Relaxed structures from a DFT study of Li on Zn's site next to a vacancy of In in InGaZnO4 (P2/m)

They can include metastable forms and reference structures, such as a clean host or a free molecule. Learned potentials proposed many of the starting structures, and made any amorphous part.

A periodic cell (Ga24In23LiO96Zn23, charge +1, net moment 3 μB), relaxed in HSE06:
167
Lattice="-6.6269 -7.6318 8.5523 -6.6422 7.5823 -8.6074 -3.3892 -9.5682 -8.6349" pbc="T T T"
Li -9.981 -1.932 -16.951
O -10.016 -1.89 -15.005
O -13.278 -5.772 -12.855
O -6.737 -5.802 -12.789
O -8.402 -2.882 -12.821
O -10.027 -5.754 -12.709
O -9.993 -0.07 -12.691
O -8.316 2.78 -12.68
O -11.62 -2.898 -12.646
In -8.373 -4.8 -11.73
In -11.665 -4.83 -11.643
In -9.988 -1.973 -11.573
In -8.301 0.916 -11.587
O -11.68 -6.759 -10.689
O -6.729 -3.863 -10.703
O -8.326 -1.019 -10.631
O -8.437 -6.665 -10.523
O -9.992 -3.877 -10.539
Ga -14.978 -6.78 -8.653
Zn -11.678 -6.747 -8.704
Zn -5 -6.747 -8.652
Zn -6.669 -3.867 -8.72
Ga -6.838 -9.541 -8.617
Ga -8.393 -6.694 -8.584
Ga -10.019 -3.881 -8.592
Ga -11.658 -1.011 -8.579
Zn -8.302 -1.015 -8.644
Ga -5.023 -1.005 -8.628
Ga -6.663 1.837 -8.583
Ga -8.331 4.575 -8.609
O -13.376 -7.761 -8.432
O -6.773 -7.659 -8.377
O -8.388 -4.821 -8.371
O -10.043 -1.99 -8.407
O -9.97 -7.653 -8.283
O -11.61 -4.815 -8.345
O -4.968 -4.793 -8.303
O -6.594 -1.944 -8.286
O -8.28 0.938 -8.262
O -6.677 3.706 -8.333
O -15.132 -6.853 -6.597
O -13.388 -9.628 -6.465
O -6.694 -9.639 -6.548
O -10.054 -3.898 -6.465
O -8.35 4.772 -6.52
O -9.963 -9.55 -6.354
O -11.623 -6.693 -6.353
O -8.391 -6.745 -6.433
O -4.89 -6.713 -6.423
O -13.259 -3.873 -6.402
O -3.393 -3.872 -6.438
O -11.653 -0.989 -6.446
O -5.019 -1.009 -6.429
O -6.702 1.831 -6.397
O -6.579 -3.823 -6.302
O -8.22 -0.975 -6.344
O -4.922 4.776 -6.288
Ga -14.995 -10.537 -6.235
Ga -8.354 -10.539 -6.19
Ga -10.004 -7.665 -6.164
O -9.948 1.857 -6.246
Zn -11.684 -10.556 -6.119
Zn -13.336 -7.697 -6.12
Zn -6.675 -7.669 -6.102
Ga -11.649 -4.817 -6.13
Zn -8.323 -4.792 -6.083
Ga -4.975 -4.798 -6.137
Zn -9.948 -1.959 -6.108
Ga -6.606 -1.94 -6.116
Ga -8.3 0.905 -6.121
Zn -6.641 3.784 -6.063
Zn -5.022 -10.508 -5.959
Zn -4.995 0.916 -6.003
Ga -3.369 -7.671 -5.919
O -8.312 -10.481 -4.252
O -13.053 -2.072 -4.271
O -10.003 -7.67 -4.226
O -11.639 -4.82 -4.199
O -4.969 -4.824 -4.191
O -3.458 -1.998 -4.172
O -6.599 -1.923 -4.167
O -8.312 0.889 -4.177
O -11.639 -10.524 -4.129
O -13.318 -7.654 -4.129
O -6.613 -7.646 -4.118
O -8.287 -4.788 -4.098
O -9.844 -1.98 -4.124
O -9.971 -13.421 -4.02
O -4.98 0.95 -4.022
O -11.714 0.917 -3.854
In -11.689 -12.434 -3.154
In -8.298 -12.367 -3.169
In -13.321 -9.58 -3.154
In -11.534 -1.097 -3.235
In -10 -9.569 -3.126
In -6.659 -9.538 -3.07
In -11.655 -6.711 -3.117
In -8.327 -6.71 -3.144
In -9.965 -3.877 -3.084
In -13.326 -3.801 -3.097
In -6.634 -3.839 -3.112
In -9.91 1.863 -3.081
In -6.653 1.889 -3.067
In -5.015 -6.692 -3.016
In -3.296 -3.863 -2.984
In -8.275 -1.009 -3.045
In -4.982 -0.939 -2.949
In -3.427 1.912 -2.883
O -11.78 -14.324 -2.118
O -6.695 -11.44 -2.085
O -8.348 -8.613 -2.121
O -9.988 -5.788 -2.105
O -11.621 -2.888 -2.076
O -4.991 -2.907 -2.053
O -8.109 -14.171 -1.984
O -9.986 -11.472 -2.01
O -11.647 -8.625 -2.008
O -13.275 -5.764 -1.967
O -3.366 -5.778 -2.015
O -6.672 -5.742 -1.984
O -8.285 -2.916 -1.953
O -9.978 -0.08 -1.974
O -6.694 -0.02 -2.022
O -5.014 -8.592 -1.923
O -1.698 -3.051 -1.855
O -3.488 0.064 -1.835
O -9.894 -15.358 -0.421
Zn -8.29 -8.654 -0.16
Ga -10 -11.506 -0.08
Zn -6.678 -11.481 -0.087
Zn -10.011 -5.741 -0.139
Ga -6.661 -5.745 -0.066
Zn -11.624 -2.865 -0.098
Zn -5.01 -2.912 -0.063
Zn -3.364 -5.776 -0.033
Ga -8.322 -2.918 -0.013
Ga -10.007 -0.075 -0.03
Zn -6.687 -0.022 -0.042
O -10.028 -9.611 0.148
O -1.758 -1.02 0.051
O -8.403 -12.475 0.187
O -11.69 -6.768 0.16
O -8.266 -6.684 0.237
O -5.088 -6.714 0.181
O -6.716 -3.895 0.207
O -8.386 -1.042 0.208
O -6.599 -9.534 0.304
O -9.922 -3.823 0.295
O -11.606 -0.95 0.302
O -3.324 -3.849 0.393
O -4.992 -0.982 0.364
O -8.222 -8.591 2.23
Ga -8.319 -6.728 2.209
O -6.724 -5.798 2.209
O -9.911 -5.733 2.217
O -8.333 -2.941 2.186
O -4.945 -2.86 2.329
Zn -9.929 -9.561 2.361
Zn -8.33 -12.447 2.494
Ga -6.601 -9.559 2.479
Ga -9.947 -3.847 2.457
Ga -3.309 -3.81 2.463
Zn -6.652 -3.872 2.617
Zn -5.042 -6.671 2.682
O -8.575 -6.705 4.283
O -7.58 -7.228 4.932
In -6.503 -5.542 5.982

A periodic cell (Ga24In23LiO96Zn23, charge -3, net moment 1 μB), relaxed in HSE06:
167
Lattice="-6.6269 -7.6318 8.5523 -6.6422 7.5823 -8.6074 -3.3892 -9.5682 -8.6349" pbc="T T T"
Li -10.074 -2.013 -17.094
O -9.961 -1.951 -14.883
O -13.362 -5.823 -12.809
O -6.703 -5.794 -12.786
O -8.339 -2.928 -12.806
O -9.995 -0.053 -12.82
O -10.002 -5.793 -12.696
O -11.659 -2.928 -12.706
O -8.301 2.813 -12.701
In -11.676 -4.848 -11.725
In -8.349 -4.845 -11.708
In -10.002 -1.968 -11.744
In -6.697 -1.958 -11.669
In -8.339 0.927 -11.687
O -11.699 -6.769 -10.709
O -6.726 -3.878 -10.671
O -8.374 -1.009 -10.694
O -8.358 -6.719 -10.565
O -10.002 -3.877 -10.594
Zn -11.669 -6.753 -8.721
Zn -5.016 -6.75 -8.667
Ga -10.014 -3.887 -8.658
Zn -6.69 -3.869 -8.686
Zn -8.337 -0.996 -8.709
Ga -8.358 -6.745 -8.64
Ga -5.039 -1.001 -8.582
Ga -6.687 1.876 -8.611
O -13.388 -7.742 -8.467
O -8.41 -4.859 -8.414
O -11.597 -4.817 -8.354
O -10.043 -2.009 -8.446
O -9.958 -7.667 -8.32
O -6.756 -7.693 -8.335
O -4.996 -4.789 -8.304
O -6.645 -1.93 -8.327
O -8.287 0.943 -8.31
O -6.704 3.744 -8.318
O -13.356 -9.609 -6.453
O -14.995 -6.77 -6.48
O -10.046 -3.887 -6.464
O -3.395 -3.883 -6.49
O -11.663 -1.024 -6.528
O -5.066 -1.007 -6.493
O -6.766 -9.59 -6.387
O -11.598 -6.689 -6.372
O -8.412 -6.73 -6.429
O -13.244 -3.851 -6.435
O -8.26 -0.963 -6.358
O -6.705 1.82 -6.431
O -8.354 4.672 -6.359
O -9.972 -9.539 -6.321
O -4.965 -6.661 -6.311
O -6.614 -3.81 -6.347
O -9.911 1.872 -6.31
O -4.913 4.759 -6.266
Ga -14.973 -10.543 -6.235
Ga -8.354 -10.523 -6.15
Ga -3.344 -7.653 -6.187
Zn -11.674 -10.544 -6.079
Zn -5.042 -10.521 -6.136
Zn -13.309 -7.684 -6.085
Ga -9.993 -7.664 -6.139
Zn -6.689 -7.653 -6.082
Ga -11.64 -4.808 -6.141
Zn -8.337 -4.799 -6.063
Ga -4.996 -4.784 -6.122
Zn -9.98 -1.953 -6.079
Ga -6.646 -1.931 -6.115
Ga -8.301 0.914 -6.13
Zn -6.64 3.769 -6.062
Zn -3.326 -1.923 -6.017
Zn -4.992 0.919 -6.046
O -13.08 -2.044 -4.29
O -8.367 -10.533 -4.194
O -10.008 -7.665 -4.196
O -11.648 -4.823 -4.214
O -5.032 -4.8 -4.196
O -6.687 -1.94 -4.195
O -8.312 0.906 -4.188
O -9.996 -13.361 -4.105
O -11.643 -10.536 -4.09
O -13.28 -7.668 -4.101
O -6.665 -7.639 -4.08
O -8.307 -4.785 -4.077
O -3.543 -2.036 -4.148
O -9.922 -1.946 -4.099
O -11.614 0.9 -4.09
O -4.973 0.949 -4.084
In -11.68 -12.465 -3.097
In -8.358 -12.441 -3.084
In -10.005 -9.578 -3.081
In -6.68 -9.568 -3.103
In -11.659 -6.702 -3.077
In -8.328 -6.705 -3.073
In -5.005 -6.686 -3.101
In -9.991 -3.856 -3.086
In -13.353 -3.776 -3.097
In -6.646 -3.83 -3.075
In -3.309 -3.757 -3.05
In -11.645 -1.039 -3.14
In -8.302 -0.996 -3.071
In -9.967 1.846 -3.07
In -6.616 1.861 -3.058
In -4.916 -0.981 -3.04
In -3.273 1.791 -3.036
O -11.69 -14.362 -2.088
O -6.702 -11.493 -2.099
O -8.352 -8.631 -2.089
O -10.001 -5.768 -2.08
O -3.379 -5.741 -2.092
O -11.639 -2.922 -2.072
O -6.675 -0.052 -2.069
O -8.372 -14.365 -1.994
O -10.009 -11.488 -1.973
O -11.655 -8.626 -1.98
O -5.002 -8.604 -1.986
O -13.296 -5.763 -1.989
O -6.663 -5.742 -1.962
O -8.319 -2.898 -1.953
O -5.05 -2.909 -2.01
O -9.977 -0.059 -1.968
O -1.698 -3.113 -1.843
O -3.56 0.094 -1.83
Zn -6.673 -11.477 -0.103
Zn -8.321 -8.614 -0.086
Zn -9.978 -5.748 -0.082
Zn -3.34 -5.708 -0.121
Zn -11.641 -2.865 -0.099
Zn -5 -2.879 -0.051
Zn -6.627 -0.035 -0.095
Ga -8.381 -14.372 -0.047
Ga -10.014 -11.5 -0.024
Ga -5.014 -8.606 -0.039
Ga -6.669 -5.752 -0.017
Ga -8.331 -2.894 -0.015
Ga -1.702 -2.863 -0.013
Ga -9.99 -0.058 -0.022
Ga -3.34 -0.034 0
O -8.393 -12.481 0.125
O -10.046 -9.607 0.142
O -11.707 -6.741 0.136
O -5.046 -6.719 0.147
O -6.607 -9.534 0.24
O -6.728 -3.868 0.202
O -8.358 -1.013 0.189
O -9.955 -15.269 0.314
O -8.267 -6.672 0.253
O -9.927 -3.806 0.288
O -11.554 -0.966 0.348
O -1.772 -1.017 0.283
O -3.308 -3.806 0.391
O -4.959 -0.956 0.402
O -6.667 -5.769 2.098
O -8.228 -8.565 2.205
O -9.906 -5.723 2.19
O -8.346 -2.911 2.162
O -4.932 -2.846 2.321
Zn -8.317 -12.418 2.498
Ga -6.619 -9.539 2.472
Ga -8.275 -6.686 2.487
Zn -4.979 -6.688 2.526
Ga -9.939 -3.846 2.468
Zn -6.644 -3.84 2.547
Ga -3.312 -3.819 2.475
O -8.261 -6.49 4.333
In -6.672 -5.743 5.479
O -6.464 -7.551 6.721

A periodic cell (Ga24In23LiO96Zn23, charge -2, net moment 2 μB), relaxed in HSE06:
167
Lattice="-6.6269 -7.6318 8.5523 -6.6422 7.5823 -8.6074 -3.3892 -9.5682 -8.6349" pbc="T T T"
Li -10.075 -2.009 -17.095
O -9.966 -1.948 -14.879
O -13.366 -5.824 -12.816
O -6.709 -5.796 -12.793
O -8.342 -2.936 -12.81
O -9.995 -0.056 -12.811
O -10.006 -5.788 -12.697
O -11.662 -2.932 -12.71
O -8.324 2.811 -12.677
In -11.682 -4.844 -11.722
In -8.351 -4.845 -11.706
In -10.002 -1.978 -11.743
In -6.695 -1.968 -11.69
In -8.329 0.9 -11.684
O -11.713 -6.759 -10.706
O -6.719 -3.879 -10.674
O -8.363 -1.029 -10.693
O -8.358 -6.726 -10.567
O -10.003 -3.881 -10.59
Zn -11.678 -6.746 -8.719
Zn -5.017 -6.746 -8.673
Ga -10.011 -3.888 -8.654
Zn -6.683 -3.868 -8.694
Zn -8.328 -1.01 -8.712
Ga -8.355 -6.741 -8.638
Ga -11.653 -1.032 -8.643
Ga -5.039 -0.997 -8.614
Ga -6.684 1.869 -8.61
O -13.397 -7.739 -8.463
O -6.752 -7.699 -8.356
O -8.4 -4.854 -8.413
O -10.036 -2.009 -8.438
O -9.961 -7.65 -8.315
O -11.601 -4.81 -8.348
O -4.986 -4.782 -8.284
O -6.627 -1.931 -8.303
O -8.272 0.921 -8.294
O -6.714 3.739 -8.34
O -13.364 -9.61 -6.454
O -15 -6.763 -6.47
O -10.043 -3.892 -6.463
O -3.393 -3.859 -6.45
O -11.658 -1.028 -6.521
O -5.041 -1.015 -6.451
O -6.767 -9.59 -6.403
O -11.601 -6.688 -6.371
O -8.402 -6.73 -6.436
O -13.25 -3.854 -6.425
O -6.698 1.823 -6.427
O -8.356 4.67 -6.376
O -9.971 -9.54 -6.342
O -4.967 -6.65 -6.287
O -6.605 -3.808 -6.313
O -8.245 -0.972 -6.329
O -9.907 1.87 -6.328
O -4.918 4.755 -6.279
Ga -14.981 -10.544 -6.24
Ga -8.351 -10.523 -6.159
Ga -9.992 -7.658 -6.153
Ga -3.346 -7.651 -6.182
Zn -11.682 -10.548 -6.095
Zn -5.042 -10.522 -6.14
Zn -13.312 -7.685 -6.094
Zn -6.686 -7.656 -6.085
Ga -11.641 -4.809 -6.146
Zn -8.334 -4.8 -6.066
Ga -4.99 -4.781 -6.116
Zn -9.973 -1.958 -6.08
Ga -6.634 -1.931 -6.11
Ga -8.292 0.91 -6.127
Zn -6.643 3.772 -6.063
Zn -4.991 0.922 -6.033
O -13.102 -2.042 -4.285
O -8.367 -10.537 -4.208
O -10.005 -7.665 -4.209
O -11.651 -4.822 -4.215
O -4.983 -4.76 -4.168
O -3.487 -2.004 -4.189
O -6.627 -1.922 -4.168
O -8.315 0.909 -4.186
O -9.995 -13.362 -4.108
O -11.641 -10.541 -4.107
O -13.276 -7.672 -4.106
O -6.661 -7.638 -4.082
O -8.3 -4.781 -4.077
O -9.922 -1.949 -4.097
O -11.619 0.902 -4.092
O -4.985 0.929 -4.063
In -11.683 -12.466 -3.112
In -8.359 -12.443 -3.088
In -10.004 -9.579 -3.11
In -6.68 -9.573 -3.111
In -11.657 -6.703 -3.089
In -8.328 -6.704 -3.084
In -5.004 -6.705 -3.095
In -9.992 -3.857 -3.085
In -13.347 -3.783 -3.097
In -6.649 -3.833 -3.067
In -11.654 -1.039 -3.141
In -8.319 -0.989 -3.07
In -9.977 1.849 -3.065
In -6.635 1.881 -3.056
In -3.306 -3.854 -2.958
In -3.276 1.8 -3.038
In -4.997 -0.931 -2.95
O -11.694 -14.356 -2.091
O -6.711 -11.492 -2.098
O -8.356 -8.633 -2.104
O -10 -5.774 -2.086
O -3.373 -5.799 -2.05
O -11.641 -2.924 -2.074
O -8.38 -14.36 -1.991
O -10.013 -11.48 -1.981
O -11.649 -8.634 -1.992
O -5.006 -8.617 -1.981
O -13.299 -5.767 -1.99
O -6.651 -5.74 -1.969
O -8.308 -2.891 -1.96
O -5.005 -2.885 -2.041
O -9.988 -0.057 -1.968
O -6.721 -0.023 -2.034
O -1.711 -3.064 -1.87
O -3.521 0.06 -1.859
Ga -10.012 -11.505 -0.052
Zn -6.677 -11.478 -0.102
Zn -8.297 -8.601 -0.122
Zn -9.979 -5.751 -0.088
Zn -3.336 -5.739 -0.068
Zn -11.644 -2.866 -0.099
Ga -8.387 -14.369 -0.044
Ga -6.666 -5.75 -0.018
Ga -8.332 -2.896 -0.016
Zn -4.994 -2.878 -0.042
Ga -1.702 -2.86 -0.018
Ga -10.002 -0.057 -0.022
Zn -6.65 -0.023 -0.049
Ga -3.331 -0.036 -0.008
O -8.404 -12.475 0.137
O -11.705 -6.753 0.142
O -10.038 -9.602 0.157
O -5.055 -6.73 0.155
O -6.717 -3.863 0.171
O -8.372 -1.016 0.195
O -9.963 -15.261 0.323
O -6.609 -9.536 0.252
O -8.265 -6.672 0.25
O -9.927 -3.811 0.278
O -11.564 -0.966 0.346
O -1.767 -1.017 0.278
O -3.304 -3.813 0.362
O -4.958 -0.95 0.37
O -6.668 -5.758 2.094
O -8.343 -2.921 2.15
O -8.218 -8.555 2.222
O -9.911 -5.725 2.191
O -4.928 -2.845 2.295
Zn -9.92 -9.535 2.355
Zn -8.317 -12.419 2.513
Ga -6.609 -9.543 2.472
Ga -8.273 -6.671 2.486
Zn -4.983 -6.691 2.529
Ga -9.944 -3.846 2.459
Zn -6.639 -3.834 2.548
Ga -3.31 -3.821 2.474
O -8.269 -6.501 4.335
In -6.676 -5.744 5.478
O -6.468 -7.547 6.721

A periodic cell (Ga24In23LiO96Zn23, net moment 2 μB), relaxed in HSE06:
167
Lattice="-6.6269 -7.6318 8.5523 -6.6422 7.5823 -8.6074 -3.3892 -9.5682 -8.6349" pbc="T T T"
Li -10.063 -1.989 -16.944
O -9.973 -1.873 -14.972
O -13.318 -5.802 -12.838
O -6.738 -5.809 -12.785
O -8.384 -2.893 -12.817
O -10.006 -5.769 -12.701
O -11.618 -2.897 -12.715
O -9.993 -0.054 -12.69
O -8.321 2.769 -12.694
In -11.672 -4.824 -11.715
In -8.373 -4.806 -11.718
In -6.7 -1.952 -11.704
In -10.001 -1.982 -11.622
In -8.307 0.917 -11.586
O -11.684 -6.745 -10.7
O -5.161 -6.697 -10.663
O -6.729 -3.865 -10.694
O -10.004 -3.875 -10.556
O -8.341 -1.026 -10.643
O -8.435 -6.669 -10.513
Zn -11.673 -6.746 -8.72
Zn -6.673 -3.87 -8.713
Zn -8.311 -1.007 -8.66
Ga -14.983 -6.787 -8.644
Zn -5.008 -6.764 -8.64
Ga -8.373 -6.724 -8.576
Ga -10.019 -3.886 -8.614
Ga -5.031 -0.992 -8.626
Ga -6.683 1.875 -8.584
O -13.371 -7.762 -8.435
O -6.756 -7.697 -8.37
O -8.392 -4.833 -8.379
O -10.048 -1.993 -8.41
O -9.972 -7.657 -8.286
O -11.611 -4.815 -8.342
O -4.974 -4.798 -8.299
O -6.603 -1.94 -8.294
O -8.287 0.944 -8.273
O -6.701 3.744 -8.343
O -15.124 -6.843 -6.599
O -13.379 -9.628 -6.467
O -10.055 -3.895 -6.468
O -3.395 -3.867 -6.451
O -11.657 -0.982 -6.454
O -9.975 -9.554 -6.362
O -6.758 -9.605 -6.44
O -11.623 -6.692 -6.354
O -8.397 -6.739 -6.441
O -4.885 -6.709 -6.416
O -13.259 -3.869 -6.409
O -8.226 -0.97 -6.351
O -5.024 -1.004 -6.445
O -6.707 1.83 -6.416
O -8.352 4.689 -6.407
O -6.583 -3.819 -6.309
O -9.963 1.849 -6.263
O -4.918 4.777 -6.286
Ga -14.992 -10.533 -6.238
Ga -8.358 -10.536 -6.189
Ga -10.006 -7.669 -6.172
Zn -11.683 -10.56 -6.116
Zn -5.038 -10.522 -6.127
Zn -13.334 -7.698 -6.123
Zn -6.68 -7.673 -6.105
Ga -11.65 -4.815 -6.14
Zn -8.328 -4.791 -6.091
Ga -4.977 -4.799 -6.138
Zn -9.955 -1.955 -6.12
Ga -6.613 -1.935 -6.124
Ga -8.308 0.911 -6.132
Zn -6.645 3.783 -6.064
Zn -5.004 0.923 -6.009
Ga -3.361 -7.667 -5.919
O -13.051 -2.074 -4.281
O -8.354 -10.501 -4.235
O -10.007 -7.671 -4.23
O -11.643 -4.82 -4.206
O -4.973 -4.818 -4.194
O -3.476 -2.004 -4.184
O -6.604 -1.918 -4.177
O -8.32 0.893 -4.186
O -11.645 -10.53 -4.122
O -13.32 -7.657 -4.13
O -6.617 -7.62 -4.113
O -8.291 -4.786 -4.104
O -9.85 -1.976 -4.132
O -9.983 -13.436 -4.01
O -4.994 0.954 -4.035
O -11.723 0.914 -3.849
In -8.31 -12.376 -3.157
In -11.539 -1.099 -3.233
In -11.694 -12.442 -3.148
In -10.005 -9.573 -3.12
In -6.658 -9.548 -3.14
In -11.66 -6.709 -3.123
In -8.33 -6.709 -3.144
In -9.97 -3.876 -3.094
In -13.339 -3.799 -3.096
In -6.637 -3.836 -3.117
In -8.28 -1.005 -3.054
In -9.917 1.863 -3.072
In -6.656 1.888 -3.061
In -5.018 -6.69 -3.009
In -3.297 -3.862 -2.98
In -4.986 -0.935 -2.946
In -3.435 1.9 -2.875
O -6.685 -11.436 -2.108
O -8.34 -8.619 -2.135
O -9.991 -5.787 -2.11
O -11.62 -2.889 -2.082
O -5.003 -2.907 -2.058
O -8.12 -14.179 -1.971
O -9.999 -11.478 -1.999
O -11.65 -8.622 -2.008
O -13.277 -5.764 -1.972
O -3.374 -5.778 -2.014
O -6.68 -5.733 -1.985
O -8.291 -2.914 -1.963
O -9.978 -0.081 -1.976
O -6.707 -0.021 -2.024
O -5.02 -8.603 -1.943
O -1.704 -3.079 -1.875
O -3.519 0.072 -1.85
O -9.899 -15.365 -0.409
Zn -8.287 -8.655 -0.178
Ga -10.005 -11.506 -0.072
Zn -6.673 -11.478 -0.115
Zn -10.019 -5.735 -0.142
Ga -6.661 -5.739 -0.067
Zn -11.639 -2.861 -0.097
Zn -5 -2.901 -0.059
Ga -5.016 -8.59 0.004
Zn -3.359 -5.731 -0.03
Ga -8.323 -2.915 -0.022
Ga -1.693 -2.857 -0.017
Ga -10.003 -0.078 -0.027
Zn -6.649 -0.033 -0.039
Ga -3.323 -0.05 0.007
O -10.032 -9.604 0.142
O -8.4 -12.471 0.18
O -11.704 -6.751 0.151
O -8.269 -6.684 0.229
O -5.085 -6.711 0.159
O -6.717 -3.889 0.2
O -8.376 -1.042 0.201
O -1.723 -0.997 0.228
O -6.598 -9.533 0.299
O -9.923 -3.818 0.287
O -11.601 -0.949 0.301
O -3.306 -3.807 0.388
O -4.952 -0.979 0.365
O -8.224 -8.589 2.227
Ga -8.323 -6.726 2.199
O -6.725 -5.797 2.197
O -9.914 -5.73 2.206
O -8.335 -2.945 2.191
O -4.955 -2.864 2.339
Zn -9.932 -9.556 2.354
Zn -8.327 -12.442 2.488
Ga -6.6 -9.557 2.469
Ga -9.95 -3.844 2.461
Ga -3.31 -3.815 2.465
Zn -6.651 -3.871 2.626
Zn -5.047 -6.672 2.687
O -8.576 -6.691 4.269
O -7.585 -7.223 4.917
In -6.514 -5.554 6.002

A periodic cell (Ga24In23LiO96Zn23, charge -1, net moment 1 μB), relaxed in HSE06:
167
Lattice="-6.6269 -7.6318 8.5523 -6.6422 7.5823 -8.6074 -3.3892 -9.5682 -8.6349" pbc="T T T"
Li -10.058 -1.995 -16.944
O -9.964 -1.878 -14.973
O -13.309 -5.801 -12.831
O -6.729 -5.808 -12.779
O -8.376 -2.887 -12.813
O -9.998 -5.775 -12.701
O -11.613 -2.896 -12.711
O -9.988 -0.053 -12.699
O -8.297 2.773 -12.719
In -11.662 -4.829 -11.716
In -8.367 -4.807 -11.719
In -6.697 -1.942 -11.684
In -9.998 -1.973 -11.624
In -8.314 0.945 -11.594
O -11.667 -6.757 -10.703
O -6.732 -3.865 -10.691
O -9.999 -3.871 -10.56
O -8.348 -1.004 -10.647
O -8.431 -6.666 -10.512
Zn -11.66 -6.754 -8.722
Zn -13.308 -3.897 -8.723
Zn -6.676 -3.871 -8.705
Zn -8.317 -0.992 -8.661
Ga -14.974 -6.791 -8.65
Zn -5.004 -6.771 -8.642
Ga -8.373 -6.729 -8.578
Ga -10.019 -3.885 -8.618
Ga -5.026 -0.996 -8.592
Ga -6.681 1.881 -8.587
O -13.361 -7.766 -8.439
O -11.604 -4.823 -8.35
O -8.399 -4.839 -8.382
O -10.051 -1.993 -8.42
O -9.965 -7.676 -8.291
O -6.756 -7.691 -8.346
O -4.98 -4.809 -8.317
O -6.619 -1.938 -8.317
O -8.298 0.966 -8.288
O -6.683 3.746 -8.316
O -15.115 -6.851 -6.607
O -13.367 -9.629 -6.467
O -10.056 -3.891 -6.471
O -3.394 -3.882 -6.497
O -11.659 -0.979 -6.464
O -5.04 -0.999 -6.492
O -6.755 -9.607 -6.426
O -11.617 -6.693 -6.356
O -8.404 -6.739 -6.436
O -4.877 -6.721 -6.433
O -13.249 -3.866 -6.421
O -8.238 -0.961 -6.378
O -6.712 1.824 -6.418
O -8.347 4.688 -6.395
O -9.973 -9.554 -6.343
O -6.589 -3.821 -6.346
O -4.909 4.779 -6.273
Ga -14.981 -10.533 -6.232
Ga -8.359 -10.538 -6.177
Ga -10.004 -7.676 -6.161
Ga -4.979 -4.801 -6.15
O -9.964 1.85 -6.242
Zn -11.673 -10.557 -6.099
Zn -5.035 -10.522 -6.123
Zn -13.329 -7.698 -6.116
Zn -6.679 -7.67 -6.105
Ga -11.646 -4.815 -6.136
Zn -8.328 -4.79 -6.091
Zn -9.958 -1.951 -6.122
Ga -6.62 -1.935 -6.134
Ga -8.315 0.915 -6.136
Zn -6.638 3.777 -6.063
Zn -3.334 -1.941 -6.004
Zn -5.001 0.918 -6.024
Ga -3.355 -7.669 -5.926
O -13.028 -2.076 -4.289
O -8.352 -10.497 -4.22
O -10.007 -7.673 -4.218
O -5.012 -4.852 -4.229
O -11.637 -4.821 -4.206
O -6.656 -1.935 -4.208
O -8.313 0.889 -4.188
O -11.643 -10.525 -4.105
O -13.32 -7.653 -4.128
O -6.619 -7.624 -4.114
O -8.293 -4.791 -4.108
O -9.845 -1.975 -4.136
O -3.508 -2.027 -4.13
O -4.979 0.97 -4.057
O -9.981 -13.44 -4.006
O -11.713 0.91 -3.846
In -8.307 -12.377 -3.154
In -11.527 -1.101 -3.232
In -11.688 -12.441 -3.133
In -10.004 -9.573 -3.085
In -6.654 -9.544 -3.13
In -11.66 -6.709 -3.111
In -8.326 -6.711 -3.137
In -9.965 -3.876 -3.096
In -13.342 -3.792 -3.098
In -6.628 -3.833 -3.132
In -3.292 -3.764 -3.058
In -8.257 -1.013 -3.057
In -9.905 1.859 -3.077
In -6.637 1.867 -3.064
In -5.014 -6.67 -3.025
In -4.901 -0.984 -3.035
In -3.432 1.891 -2.874
O -11.783 -14.337 -2.11
O -6.674 -11.439 -2.109
O -8.332 -8.616 -2.119
O -9.988 -5.782 -2.106
O -3.378 -5.722 -2.058
O -11.615 -2.888 -2.081
O -6.658 -0.051 -2.058
O -8.111 -14.187 -1.975
O -9.992 -11.491 -1.991
O -11.656 -8.614 -1.997
O -13.271 -5.76 -1.973
O -6.686 -5.737 -1.985
O -8.297 -2.922 -1.96
O -5.048 -2.934 -2.027
O -9.962 -0.085 -1.976
O -5.012 -8.588 -1.949
O -1.682 -3.133 -1.838
O -3.553 0.101 -1.817
O -9.889 -15.373 -0.413
Zn -8.306 -8.669 -0.143
Zn -10.014 -5.732 -0.137
Ga -6.661 -5.741 -0.075
Zn -3.359 -5.702 -0.087
Zn -11.631 -2.862 -0.097
Zn -5.005 -2.904 -0.069
Zn -6.623 -0.046 -0.082
Ga -10.004 -11.5 -0.043
Ga -5.015 -8.582 -0.002
Ga -8.317 -2.915 -0.025
Ga -1.688 -2.863 -0.005
Ga -9.988 -0.081 -0.028
Ga -3.329 -0.05 0.017
O -10.038 -9.609 0.111
O -11.702 -6.739 0.145
O -8.386 -12.479 0.171
O -8.266 -6.682 0.231
O -5.074 -6.699 0.152
O -6.725 -3.898 0.23
O -8.359 -1.042 0.195
O -1.723 -0.999 0.237
O -6.589 -9.533 0.285
O -9.918 -3.813 0.295
O -11.589 -0.95 0.301
O -3.309 -3.802 0.414
O -4.95 -0.988 0.397
O -8.232 -8.603 2.196
Ga -8.322 -6.741 2.202
O -6.725 -5.809 2.212
O -9.906 -5.728 2.204
O -8.333 -2.937 2.204
O -4.956 -2.867 2.37
Zn -8.326 -12.438 2.473
Ga -6.607 -9.554 2.465
Ga -9.942 -3.845 2.469
Ga -3.311 -3.816 2.469
Zn -6.653 -3.879 2.623
Zn -5.043 -6.672 2.685
O -8.57 -6.702 4.271
O -7.578 -7.23 4.917
In -6.509 -5.558 5.998
